Relaxed structures from a DFT study of the aqueous equilibrium [Cu(C3H4N2)(H2O)5]²⁺ + C3H4N2 ⇌ [Cu(C3H4N2)2(H2O)4]²⁺ + H2O; ligand, in any protonation state: pyrazole

They can include metastable forms and fragments. Learned potentials proposed many of the starting structures.

A dissolved species (6 C, 1 Cu, 16 H, 4 N and 4 O atoms, charge +2, doublet), relaxed in B3LYP-D4 in a continuum of water:
31
pbc="F F F"
Cu 0.003 -0.001 0.002
C -0.85 3.337 2.223
C -1.367 2.427 3.14
C -1.17 1.166 2.552
N -0.575 1.309 1.36
N -0.389 2.626 1.177
H -0.778 4.423 2.237
H -1.823 2.646 4.102
H -1.425 0.177 2.923
C 0.847 -3.338 -2.224
C 1.358 -2.428 -3.144
C 1.166 -1.167 -2.553
N 0.579 -1.31 -1.358
N 0.393 -2.628 -1.174
H 0.774 -4.424 -2.239
H 1.808 -2.646 -4.109
H 1.419 -0.177 -2.925
O 1.883 -0.16 0.959
O 0.757 1.844 -1.25
O -1.876 0.163 -0.957
O -0.753 -1.846 1.253
H 0.06 2.939 0.312
H -0.05 -2.941 -0.307
H 2.606 -0.387 0.35
H 2.163 0.66 1.397
H 1.706 1.821 -1.451
H 0.319 1.918 -2.113
H -2.6 0.392 -0.351
H -2.158 -0.654 -1.4
H -0.322 -1.92 2.119
H -1.703 -1.823 1.446

A dissolved species (6 C, 1 Cu, 14 H, 4 N and 3 O atoms, charge +2, doublet), relaxed in B3LYP-D4 in a continuum of water:
28
pbc="F F F"
Cu 0.155 -0.605 -0.891
C -1.039 3.255 -0.195
C 0.3 3.567 -0.41
C 0.916 2.339 -0.706
N 0.007 1.357 -0.673
N -1.169 1.925 -0.361
H -1.898 3.874 0.056
H 0.766 4.547 -0.36
H 1.957 2.115 -0.934
C 1.09 -2.069 2.844
C 1.006 -0.734 3.227
C 0.708 -0.034 2.047
N 0.619 -0.89 1.018
N 0.851 -2.116 1.52
H 1.301 -2.976 3.406
H 1.143 -0.322 4.224
H 0.558 1.031 1.894
O 0.446 -2.601 -1.217
O -2.111 -0.79 -0.683
O 0.194 -0.359 -2.907
H 1.167 -2.799 -1.84
H -2.613 -1.062 -1.468
H -0.187 -1.091 -3.421
H 0.834 -2.923 0.897
H -2.001 1.336 -0.295
H -0.249 0.448 -3.22
H -2.41 -1.379 0.028
H -0.341 -3.046 -1.577

A dissolved species (6 C, 1 Cu, 16 H, 4 N and 4 O atoms, charge +2, doublet), relaxed in B3LYP-D4 in a continuum of water:
31
pbc="F F F"
Cu 0.735 0.564 0.229
C -0.627 -2.629 2.462
C -1.357 -2.935 1.318
C -1.019 -1.932 0.393
N -0.144 -1.08 0.942
N 0.081 -1.516 2.193
H -0.56 -3.114 3.434
H -2.04 -3.768 1.172
H -1.36 -1.79 -0.629
C -2.208 0.904 -2.613
C -1.322 0.209 -3.432
C -0.177 0.008 -2.64
N -0.363 0.549 -1.43
N -1.594 1.084 -1.428
H -3.214 1.28 -2.786
H -1.482 -0.107 -4.459
H 0.758 -0.495 -2.878
O 1.596 2.328 -0.367
O 1.759 0.746 2.011
O -1.07 1.905 1.225
O 2.546 -0.629 -0.646
H 0.727 -1.002 2.791
H -1.919 1.55 -0.576
H 2.482 2.482 0
H 1.694 2.406 -1.331
H 2.722 0.651 1.917
H 1.62 1.604 2.448
H -0.897 2.83 1.458
H -1.471 1.516 2.017
H 2.704 -1.455 -0.163
H 3.399 -0.167 -0.63

A dissolved species (6 C, 1 Cu, 16 H, 4 N and 4 O atoms, charge +2, doublet), relaxed in B3LYP-D4 in a continuum of water:
31
pbc="F F F"
Cu -0.563 -0.685 0.354
C 2.686 1.292 1.906
C 1.742 2.189 2.396
C 0.5 1.666 1.994
N 0.687 0.531 1.311
N 2.012 0.319 1.264
H 3.772 1.273 1.97
H 1.927 3.096 2.967
H -0.505 2.048 2.158
C -0.712 0.711 -3.529
C 0.11 1.724 -3.046
C 0.295 1.423 -1.685
N -0.371 0.305 -1.369
N -0.973 -0.112 -2.495
H -1.125 0.517 -4.517
H 0.518 2.564 -3.6
H 0.866 1.958 -0.931
O -1.723 -2.087 -0.622
O -2.524 0.477 0.887
O -0.821 -1.766 2.078
O 1.409 -2.036 -0.186
H -0.955 -2.718 1.933
H -3.044 0.732 0.109
H -2.596 -2.219 -0.215
H 1.521 -2.92 0.197
H -1.311 -2.967 -0.652
H 2.354 -0.515 0.778
H 1.586 -2.147 -1.133
H -1.541 -0.959 -2.472
H -3.149 0.005 1.46
H -0.071 -1.698 2.692

A dissolved species with 12 outer waters (6 C, 1 Cu, 40 H, 4 N and 16 O atoms, charge +2, doublet), relaxed in B3LYP-D4 in a continuum of water:
67
pbc="F F F"
Cu -0.551 0.82 0.288
C 2.298 2.865 2.442
C 1.218 3.556 2.986
C 0.085 3.013 2.353
N 0.46 2.06 1.492
N 1.797 1.985 1.556
H 3.369 2.935 2.621
H 1.248 4.345 3.733
H -0.967 3.257 2.475
C -0.215 2.466 -3.497
C 0.457 3.498 -2.85
C 0.452 3.135 -1.49
N -0.179 1.967 -1.33
N -0.573 1.577 -2.551
H -0.461 2.303 -4.544
H 0.89 4.388 -3.298
H 0.869 3.659 -0.633
O -1.52 -0.457 -0.948
O -2.563 1.982 0.729
O -0.845 -0.482 1.833
O 1.761 -0.166 -0.111
H -0.655 -1.421 1.568
H -3.054 2.084 -0.12
H -2.423 -0.76 -0.636
H 2.025 -0.975 0.388
H -1.023 -1.278 -1.194
H 2.256 1.284 0.96
H 1.837 -0.415 -1.057
H -1.095 0.703 -2.633
H -3.11 1.397 1.288
H -0.282 -0.293 2.64
O -5.617 0.189 -1.829
H -6.51 0.402 -1.514
H -5.751 -0.228 -2.695
O 1.909 -1.172 -2.691
H 2.787 -1.604 -2.823
H 1.733 -0.654 -3.491
O -3.522 -0.144 2.317
H -3.85 -0.309 3.213
H -2.557 -0.349 2.324
O -3.87 2.355 -1.668
H -3.247 2.318 -2.41
H -4.482 1.598 -1.809
O 2.452 -2.416 1.322
H 1.545 -2.795 1.323
H 3 -2.983 0.725
O -0.223 -2.995 1.053
H -0.223 -3.004 0.066
H -0.755 -3.754 1.335
O 0.596 -0.038 4.028
H 0.618 0.907 4.244
H 1.54 -0.283 3.842
O 4.322 -2.468 -2.784
H 4.475 -3.036 -3.556
H 5.095 -1.881 -2.751
O 3.127 -0.803 3.394
H 2.954 -1.45 2.664
H 3.55 -1.319 4.096
O -0.106 -2.652 -1.657
H -0.52 -3.227 -2.318
H 0.654 -2.203 -2.108
O -3.913 -1.285 -0.161
H -3.962 -0.923 0.752
H -4.57 -0.782 -0.689
O 4.023 -3.875 -0.375
H 3.662 -4.748 -0.594
H 4.128 -3.418 -1.24

A dissolved species with 12 outer waters (6 C, 1 Cu, 38 H, 4 N and 15 O atoms, charge +2, doublet), relaxed in B3LYP-D4 in a continuum of water:
64
pbc="F F F"
Cu 0.241 0.623 0.074
C -0.226 4.671 0.81
C 0.851 4.77 -0.066
C 1.068 3.457 -0.515
N 0.18 2.625 0.049
N -0.584 3.375 0.861
H -0.764 5.421 1.386
H 1.401 5.666 -0.341
H 1.82 3.075 -1.2
C 1.071 -0.06 4.075
C 1.837 1.095 3.945
C 1.639 1.508 2.617
N 0.812 0.658 1.992
N 0.482 -0.288 2.887
H 0.901 -0.726 4.919
H 2.453 1.57 4.704
H 2.049 2.365 2.088
O 0.632 -1.349 0.004
O -1.942 0.036 0.501
O 0.285 0.683 -1.953
H 1.463 -1.52 -0.522
H -2.407 -0.24 -0.325
H 0.353 -0.181 -2.431
H -0.197 -1.032 2.644
H -1.416 2.972 1.319
H -0.518 1.148 -2.314
H -1.918 -0.761 1.082
H -0.08 -1.81 -0.503
O -2.025 1.757 -2.777
H -2.124 2.101 -3.678
H -2.461 2.419 -2.174
O -3.283 3.452 -1.09
H -2.787 4.278 -0.979
H -3.314 3.056 -0.188
O -0.813 -4.194 0.617
H -0.993 -3.779 -0.261
H -1.278 -5.045 0.617
O -1.201 -2.68 -1.614
H -0.573 -2.5 -2.349
H -1.925 -2.025 -1.736
O -3.04 -0.624 -1.908
H -2.761 0.21 -2.36
H -4 -0.69 -2.02
O -1.577 -2.093 2.185
H -1.36 -2.923 1.691
H -2.237 -2.334 2.851
O 3.208 0.917 -1.957
H 3.629 1.158 -2.796
H 2.25 1.022 -2.116
O 0.743 -1.7 -3.258
H 1.585 -1.884 -2.779
H 0.95 -1.714 -4.204
O 4.029 -3.476 0.214
H 4.375 -4.289 -0.185
H 3.221 -3.755 0.712
O -3.099 2.251 1.407
H -2.782 1.339 1.167
H -3.743 2.151 2.123
O 2.794 -1.775 -1.494
H 3.197 -0.882 -1.588
H 3.381 -2.352 -0.945
O 1.775 -4.092 1.658
H 0.887 -4.157 1.238
H 1.862 -4.897 2.189
